Relaxed surfaces of Ga3SbF2O6 (P-31c)

Miller indices refer to the conventional cell with roughly a = 5.2 Å, c = 13.2 Å. A slab's termination, or an adsorbate's site, needn't be the most stable one. Unless it was free, the lattice is the bulk crystal's, which may come from another functional.

A (0001) slab (4 F, 6 Ga, 12 O and 2 Sb atoms), relaxed in r2SCAN+rVV10:
24
Lattice="5.1256 0 0 -2.5628 4.4389 0 0 0 28.4415" pbc="T T F"
F 0 2.959 7.329
Ga 0 2.959 9.046
O 3.442 0.058 9.738
O 0.892 1.429 9.738
O 3.354 2.952 9.738
Ga 0 0 10.775
Sb 2.563 1.48 10.817
O 1.671 0.037 11.851
O 4.258 1.429 11.851
O 1.759 2.973 11.851
Ga 0 2.959 12.547
F 2.563 1.48 14.156
F 0 2.959 14.286
Ga 2.563 1.48 15.894
O 0.804 1.466 16.591
O -1.695 3.01 16.591
O 0.891 4.402 16.591
Sb 0 2.959 17.624
Ga 0 0 17.666
O -0.791 1.487 18.703
O 1.671 3.01 18.703
O -0.88 4.381 18.703
Ga 2.563 1.48 19.396
F 2.563 1.48 21.112

A (0001) slab (8 F, 12 Ga, 24 O and 4 Sb atoms), relaxed in r2SCAN+rVV10 with the first 26 atoms held:
48
Lattice="5.1256 0 0 -2.5628 4.4389 0 0 0 42.5456" pbc="T T F"
F 2.563 1.48 14.192
F 0 2.959 14.249
Ga 2.563 1.48 15.947
O 0.793 1.47 16.664
O -1.686 3.017 16.664
O 0.893 4.391 16.664
Ga 0 0 17.747
Sb 0 2.959 17.747
O -0.793 1.47 18.83
O 1.686 3.017 18.83
O -0.893 4.391 18.83
Ga 2.563 1.48 19.546
F 0 2.959 21.244
F 2.563 1.48 21.302
Ga 0 2.959 22.999
O 3.456 0.048 23.716
O 0.877 1.422 23.716
O 3.356 2.969 23.716
Ga 0 0 24.799
Sb 2.563 1.48 24.799
O 1.67 0.048 25.882
O 4.249 1.422 25.882
O 1.77 2.969 25.882
Ga 0 2.959 26.598
F 2.563 1.48 28.296
F 0 2.959 28.354
F 0 2.959 7.308
Ga 0 2.959 9.024
O 3.443 0.058 9.716
O 0.892 1.428 9.716
O 3.354 2.953 9.716
Ga 0 0 10.756
Sb 2.563 1.48 10.792
O 1.672 0.041 11.829
O 4.255 1.427 11.829
O 1.762 2.971 11.829
Ga 0 2.959 12.516
Ga 2.563 1.48 30.029
O 0.801 1.468 30.716
O -1.692 3.012 30.716
O 0.891 4.398 30.716
Ga 0 0 31.79
Sb 0 2.959 31.753
O -0.791 1.486 32.83
O 1.671 3.011 32.83
O -0.88 4.381 32.83
Ga 2.563 1.48 33.521
F 2.563 1.48 35.238
